Relaxed structures: Fdd2 Sr3As4(010) on Pnma CsPbBr3(010)

3 cells of Sr3As4(010) on 2 of CsPbBr3(010), with [101] along [001]; the film is strained by +4.3% and −3.9% in the plane and +0.1% along its normal. The learned potential PET-MAD placed the film on the substrate, for up to three pairs of terminations. DFT then relaxed up to 6 Å on each side of the interface, with the rest of the substrate held and the rest of the film rigid, and the same atoms of each slab alone.

The interface (60 As, 48 Br, 16 Cs, 16 Pb and 45 Sr atoms), relaxed in r2SCAN+rVV10:
185
Lattice="7.9385 0 0 0 16.858 0 0 0 57.6" pbc="T T F"
Br 0.334 0.029 6.854
Br 3.622 4.257 6.859
Br 0.334 8.458 6.854
Br 3.622 12.686 6.859
Cs 7.91 3.66 7.141
Cs 4.011 7.874 7.142
Cs 7.91 12.089 7.141
Cs 4.011 16.303 7.142
Br 5.485 1.664 9.461
Br 6.424 5.88 9.463
Br 5.485 10.093 9.461
Br 6.424 14.309 9.463
Pb 3.96 4.213 9.782
Pb 0.011 8.424 9.778
Pb 3.96 12.642 9.782
Pb 0.011 16.853 9.778
Br 1.503 2.573 10.251
Br 2.468 6.785 10.251
Br 1.503 11.002 10.251
Br 2.468 15.214 10.251
Cs 3.791 0.582 12.813
Br 4.482 4.184 12.813
Cs 0.179 4.796 12.813
Br 7.426 8.398 12.813
Cs 3.791 9.011 12.813
Br 4.482 12.613 12.813
Cs 0.179 13.225 12.813
Br 7.426 16.827 12.813
Br 1.507 2.561 15.344
Br 2.463 6.776 15.344
Br 1.507 10.99 15.344
Br 2.463 15.204 15.344
Pb 0 0 15.752
Pb 3.969 4.215 15.752
Pb 0 8.429 15.752
Pb 3.969 12.643 15.752
Br 5.476 1.653 16.16
Br 6.432 5.868 16.16
Br 5.476 10.083 16.16
Br 6.432 14.297 16.16
Br 0.513 0.031 18.691
Cs 7.76 3.633 18.691
Br 3.457 4.245 18.691
Cs 4.148 7.847 18.691
Br 0.513 8.46 18.691
Cs 7.76 12.062 18.691
Br 3.457 12.674 18.691
Cs 4.148 16.276 18.691
Br 5.476 1.653 21.222
Br 6.432 5.868 21.222
Br 5.476 10.083 21.222
Br 6.432 14.297 21.222
Pb 0 0 21.631
Pb 3.969 4.215 21.631
Pb 0 8.429 21.631
Pb 3.969 12.643 21.631
Br 1.507 2.561 22.039
Br 2.463 6.776 22.039
Br 1.507 10.99 22.039
Br 2.463 15.204 22.039
Cs 4.044 8.953 24.304
Cs 0.23 13.347 24.283
Cs 3.589 0.658 24.524
Br 7.402 16.785 24.457
Cs 7.838 4.634 24.552
Br 7.569 8.246 24.599
Br 4.163 4.212 24.733
Br 4.612 12.734 24.672
Br 1.824 10.986 26.282
Br 0.071 1.991 27.347
Br 3.069 7.312 27.267
Br 2.618 15.173 27.3
Pb 4.038 12.604 27.544
Pb 6.258 16.47 27.474
Br 6.954 13.496 27.612
Pb 2.73 4.34 27.869
Pb 0.566 9.035 27.97
Br 4.086 1.565 28.347
Br 5.701 10.238 28.427
Br 0.064 5.533 28.778
Sr 1.157 14.107 29.742
Sr 6.566 2.991 29.815
As 1.67 10.714 29.942
Sr 3.971 8.354 29.975
As 4.19 5.171 30.087
As 7.072 16.529 30.116
As 4.209 13.572 31.113
Sr 4.111 0.085 31.314
As 1.561 2.392 31.331
Sr 6.737 11.222 31.346
As 6.866 7.962 31.393
As 6.466 14.534 31.444
Sr 1.396 5.609 31.56
As 1.232 8.885 31.588
As 3.859 3.319 31.663
As 2.441 14.547 32.594
As 7.683 3.296 32.801
As 5.106 9 32.828
Sr 2.643 11.401 32.898
Sr 0.021 0.159 32.956
Sr 5.278 5.781 32.976
Sr 5.206 14.23 34.334
Sr 2.569 2.983 34.427
Sr 7.881 8.614 34.426
As 5.06 0.566 34.468
As 2.43 6.231 34.509
As 7.739 11.839 34.452
As 1.159 0.534 35.852
Sr 6.679 2.877 35.905
As 4.15 5.196 35.945
As 6.452 6.153 35.852
Sr 4.032 8.496 35.905
As 1.504 10.816 35.945
As 3.806 11.773 35.852
Sr 1.386 14.115 35.905
As 6.796 16.435 35.945
As 1.53 2.482 37.325
As 6.822 8.101 37.325
As 4.176 13.72 37.325
Sr 3.928 0.21 37.375
Sr 1.282 5.83 37.375
Sr 6.574 11.449 37.375
Sr 7.894 0.206 38.885
As 5.503 2.482 38.939
Sr 5.248 5.825 38.885
As 2.857 8.101 38.939
Sr 2.602 11.445 38.885
As 0.211 13.72 38.939
As 0.173 5.185 40.31
As 5.466 10.804 40.31
As 2.82 16.424 40.31
As 5.119 0.529 40.407
Sr 2.705 2.87 40.357
As 2.473 6.149 40.407
Sr 0.059 8.489 40.357
As 7.765 11.768 40.407
Sr 5.351 14.108 40.357
As 1.111 0.605 41.793
As 6.403 6.224 41.793
As 3.757 11.843 41.793
Sr 6.551 3.004 41.869
Sr 3.905 8.623 41.869
Sr 1.258 14.243 41.869
Sr 3.906 0.196 43.35
As 3.756 3.417 43.425
Sr 1.26 5.815 43.35
As 1.109 9.036 43.425
Sr 6.553 11.434 43.35
As 6.402 14.656 43.425
As 7.775 3.344 44.81
As 5.129 8.963 44.81
As 2.483 14.582 44.81
Sr 0.063 0.067 44.863
As 5.473 2.387 44.903
Sr 5.356 5.686 44.863
As 2.827 8.006 44.903
Sr 2.709 11.306 44.863
As 0.181 13.625 44.903
Sr 2.614 3.063 46.333
As 0.219 5.314 46.25
Sr 7.906 8.682 46.333
As 5.511 10.933 46.25
Sr 5.26 14.301 46.333
As 2.865 16.552 46.25
Sr 6.547 2.99 47.836
Sr 3.901 8.609 47.836
Sr 1.255 14.229 47.836
As 4.23 5.325 47.918
As 1.584 10.945 47.918
As 6.876 16.564 47.918
Sr 3.975 0.03 49.155
As 1.546 2.454 49.235
Sr 1.329 5.65 49.155
As 6.838 8.073 49.235
Sr 6.621 11.269 49.155
As 4.192 13.693 49.235
As 3.793 3.423 49.493
As 1.147 9.043 49.493
As 6.439 14.662 49.493
Sr 0.252 0.129 50.699
As 7.724 3.34 50.745
Sr 5.544 5.749 50.699
As 5.078 8.959 50.745
Sr 2.898 11.368 50.699
As 2.432 14.578 50.745

The strained slab of Fdd2 Sr3As4(010) alone (60 As and 45 Sr atoms), relaxed in r2SCAN+rVV10:
105
Lattice="7.9385 0 0 0 16.858 0 0 0 34.56" pbc="T T F"
As 4.241 5.245 6.906
As 1.595 10.865 6.906
As 6.887 16.484 6.906
Sr 6.43 2.811 6.957
Sr 3.784 8.43 6.957
Sr 1.138 14.05 6.957
As 1.453 2.362 8.134
As 6.746 7.981 8.134
As 4.099 13.6 8.134
As 3.72 3.341 8.381
As 1.075 8.96 8.381
As 6.367 14.58 8.381
Sr 4.107 0.028 8.486
Sr 1.461 5.647 8.485
Sr 6.754 11.266 8.485
As 7.701 3.348 9.725
As 5.055 8.967 9.725
As 2.409 14.587 9.725
Sr 7.913 0.128 9.829
Sr 5.267 5.747 9.829
Sr 2.621 11.366 9.829
Sr 2.559 2.967 11.295
Sr 7.852 8.586 11.295
Sr 5.205 14.206 11.295
As 5.076 0.58 11.419
As 2.43 6.199 11.419
As 7.722 11.819 11.419
As 1.163 0.502 12.767
Sr 6.682 2.845 12.82
As 6.455 6.122 12.767
Sr 4.036 8.464 12.82
As 3.809 11.741 12.767
Sr 1.39 14.084 12.82
As 4.153 5.165 12.86
As 1.507 10.784 12.86
As 6.8 16.403 12.86
As 1.534 2.45 14.24
As 6.826 8.069 14.24
As 4.18 13.689 14.24
Sr 3.932 0.179 14.291
Sr 1.285 5.798 14.291
Sr 6.578 11.417 14.291
Sr 7.897 0.175 15.8
Sr 5.251 5.794 15.8
Sr 2.605 11.413 15.8
As 5.507 2.45 15.854
As 2.86 8.069 15.854
As 0.214 13.689 15.854
As 0.177 5.153 17.226
As 5.469 10.773 17.226
As 2.823 16.392 17.226
As 5.123 0.498 17.322
Sr 2.709 2.838 17.272
As 2.476 6.117 17.322
Sr 0.063 8.458 17.272
As 7.769 11.736 17.322
Sr 5.355 14.077 17.272
As 1.114 0.573 18.708
As 6.407 6.192 18.708
As 3.76 11.812 18.708
Sr 6.554 2.972 18.784
Sr 3.908 8.592 18.784
Sr 1.262 14.211 18.784
Sr 3.91 0.164 20.265
As 3.759 3.385 20.34
Sr 1.264 5.784 20.265
As 1.113 9.005 20.34
Sr 6.556 11.403 20.265
As 6.405 14.624 20.34
As 7.778 3.312 21.725
As 5.132 8.931 21.725
As 2.486 14.551 21.725
Sr 0.067 0.035 21.778
As 5.476 2.355 21.818
Sr 5.359 5.655 21.778
As 2.83 7.974 21.818
Sr 2.713 11.274 21.778
As 0.184 13.594 21.818
Sr 2.617 3.031 23.248
As 0.222 5.282 23.166
Sr 7.909 8.65 23.248
As 5.514 10.902 23.166
Sr 5.263 14.27 23.248
As 2.868 16.521 23.166
Sr 6.551 2.958 24.752
As 4.234 5.294 24.833
Sr 3.905 8.578 24.752
As 1.587 10.913 24.833
Sr 1.258 14.197 24.752
As 6.88 16.532 24.833
Sr 3.979 -0.001 26.07
Sr 1.332 5.618 26.07
Sr 6.625 11.238 26.07
As 1.549 2.422 26.15
As 6.841 8.042 26.15
As 4.195 13.661 26.15
As 3.797 3.392 26.408
As 1.151 9.011 26.408
As 6.443 14.63 26.408
Sr 0.255 0.098 27.614
Sr 5.547 5.717 27.614
Sr 2.901 11.336 27.614
As 7.728 3.308 27.66
As 5.082 8.927 27.66
As 2.435 14.547 27.66

The interface (60 As, 48 Br, 16 Cs, 16 Pb and 45 Sr atoms), relaxed in r2SCAN+rVV10:
185
Lattice="7.9385 0 0 0 16.858 0 0 0 57.6" pbc="T T F"
Br 1.505 2.503 6.758
Br 2.477 6.724 6.758
Br 1.505 10.932 6.758
Br 2.477 15.153 6.758
Pb 3.928 4.142 6.98
Pb 0.044 8.354 6.981
Pb 3.928 12.571 6.98
Pb 0.044 16.783 6.981
Br 5.606 1.722 7.539
Br 6.309 5.936 7.546
Br 5.606 10.151 7.539
Br 6.309 14.365 7.546
Br 0.515 0.004 9.806
Br 3.457 4.221 9.811
Br 0.515 8.433 9.806
Br 3.457 12.65 9.811
Cs 7.768 3.653 9.857
Cs 4.153 7.87 9.856
Cs 7.768 12.082 9.857
Cs 4.153 16.299 9.856
Br 5.476 1.653 12.403
Br 6.432 5.868 12.403
Br 5.476 10.083 12.403
Br 6.432 14.297 12.403
Pb 0 0 12.811
Pb 3.969 4.215 12.811
Pb 0 8.429 12.811
Pb 3.969 12.643 12.811
Br 1.507 2.561 13.22
Br 2.463 6.776 13.22
Br 1.507 10.99 13.22
Br 2.463 15.204 13.22
Cs 3.791 0.582 15.75
Br 4.482 4.184 15.75
Cs 0.179 4.796 15.75
Br 7.426 8.398 15.75
Cs 3.791 9.011 15.75
Br 4.482 12.613 15.75
Cs 0.179 13.225 15.75
Br 7.426 16.827 15.75
Br 1.507 2.561 18.281
Br 2.463 6.776 18.281
Br 1.507 10.99 18.281
Br 2.463 15.204 18.281
Pb 0 0 18.69
Pb 3.969 4.215 18.69
Pb 0 8.429 18.69
Pb 3.969 12.643 18.69
Br 5.476 1.653 19.098
Br 6.432 5.868 19.098
Br 5.476 10.083 19.098
Br 6.432 14.297 19.098
Br 0.513 0.031 21.629
Cs 7.76 3.633 21.629
Br 3.457 4.245 21.629
Cs 4.148 7.847 21.629
Br 0.513 8.46 21.629
Cs 7.76 12.062 21.629
Br 3.457 12.674 21.629
Cs 4.148 16.276 21.629
Br 6.264 14.421 23.929
Br 5.471 1.63 24.056
Br 6.436 5.811 24.138
Br 5.655 10.213 24.329
Br 1.696 10.781 24.539
Pb 3.927 12.67 24.497
Pb 7.921 0.04 24.634
Pb 4.007 4.156 24.605
Pb 0.044 8.268 24.598
Br 2.354 15.106 24.714
Br 1.541 2.509 25.046
Br 2.535 6.753 25.168
Cs 7.728 12.775 26.715
Cs 4.014 0.184 27.348
Br 5.038 3.645 27.335
Br 7.63 16.342 27.52
Br 7.775 8.605 27.563
Cs 3.379 9.48 27.582
Cs 0.481 4.615 27.787
Br 3.173 13.191 28.239
As 1.9 1.813 30.012
Sr 1.423 15.229 29.957
Sr 4.154 4.173 30.145
As 4.479 7.292 30.11
Sr 6.792 9.716 30.201
As 7.176 12.874 30.153
As 1.766 10.242 31.347
As 4.435 15.893 31.265
As 7.095 4.634 31.354
Sr 4.31 12.62 31.397
As 1.436 3.675 31.549
As 4.028 9.262 31.522
As 6.678 14.866 31.525
Sr 7.105 1.304 31.592
Sr 1.759 6.949 31.706
As 2.703 14.905 32.804
As 5.418 3.6 32.907
Sr 2.929 1.222 32.959
Sr 5.568 6.839 33.013
As 0.108 9.235 32.951
Sr 0.258 12.475 33.023
Sr 5.486 15.227 34.423
Sr 0.243 4.002 34.471
Sr 2.916 9.661 34.467
As 0.099 0.782 34.564
As 2.752 6.39 34.583
As 5.368 12.026 34.554
As 4.121 0.849 35.925
As 6.767 6.468 35.925
As 1.475 12.087 35.925
As 1.819 1.806 36.018
Sr 4.348 4.125 35.978
As 4.465 7.425 36.018
Sr 6.994 9.745 35.978
As 7.111 13.044 36.018
Sr 1.702 15.364 35.978
Sr 6.889 1.172 37.449
As 7.138 4.521 37.398
Sr 1.597 6.792 37.449
As 1.845 10.14 37.398
Sr 4.243 12.411 37.449
As 4.492 15.759 37.398
Sr 2.917 1.177 38.958
As 3.172 4.52 39.013
Sr 5.563 6.796 38.958
As 5.818 10.14 39.013
Sr 0.271 12.415 38.958
As 0.526 15.759 39.013
As 5.781 1.817 40.384
Sr 0.374 4.132 40.43
As 0.489 7.437 40.384
Sr 3.021 9.752 40.43
As 3.135 13.056 40.384
Sr 5.667 15.371 40.43
As 0.142 0.853 40.48
As 2.788 6.473 40.48
As 5.434 12.092 40.48
As 4.072 0.778 41.866
Sr 4.22 3.998 41.942
As 6.718 6.398 41.866
Sr 6.866 9.617 41.942
As 1.426 12.017 41.866
Sr 1.574 15.237 41.942
Sr 6.868 1.187 43.423
Sr 1.575 6.806 43.423
Sr 4.222 12.426 43.423
As 1.425 3.585 43.498
As 4.071 9.204 43.498
As 6.717 14.824 43.498
Sr 3.025 1.316 44.936
As 5.444 3.658 44.883
Sr 5.671 6.935 44.936
As 0.152 9.278 44.883
Sr 0.378 12.555 44.936
As 2.798 14.897 44.883
As 3.142 4.615 44.976
As 5.788 10.235 44.976
As 0.496 15.854 44.976
As 5.826 1.688 46.324
As 0.534 7.308 46.324
As 3.18 12.927 46.324
Sr 0.283 3.939 46.406
Sr 2.929 9.559 46.406
Sr 5.575 15.178 46.406
Sr 4.216 4.012 47.91
Sr 6.862 9.631 47.91
Sr 1.57 15.251 47.91
As 1.899 1.677 47.992
As 4.545 7.296 47.992
As 7.191 12.915 47.992
Sr 6.936 1.352 49.229
Sr 1.644 6.972 49.229
Sr 4.29 12.591 49.229
As 7.153 4.548 49.309
As 1.861 10.167 49.309
As 4.507 15.787 49.309
As 1.462 3.579 49.566
As 4.109 9.198 49.566
As 6.755 14.818 49.566
Sr 3.213 1.253 50.773
As 5.393 3.662 50.818
Sr 5.859 6.873 50.773
As 0.101 9.282 50.818
Sr 0.567 12.492 50.773
As 2.747 14.901 50.818
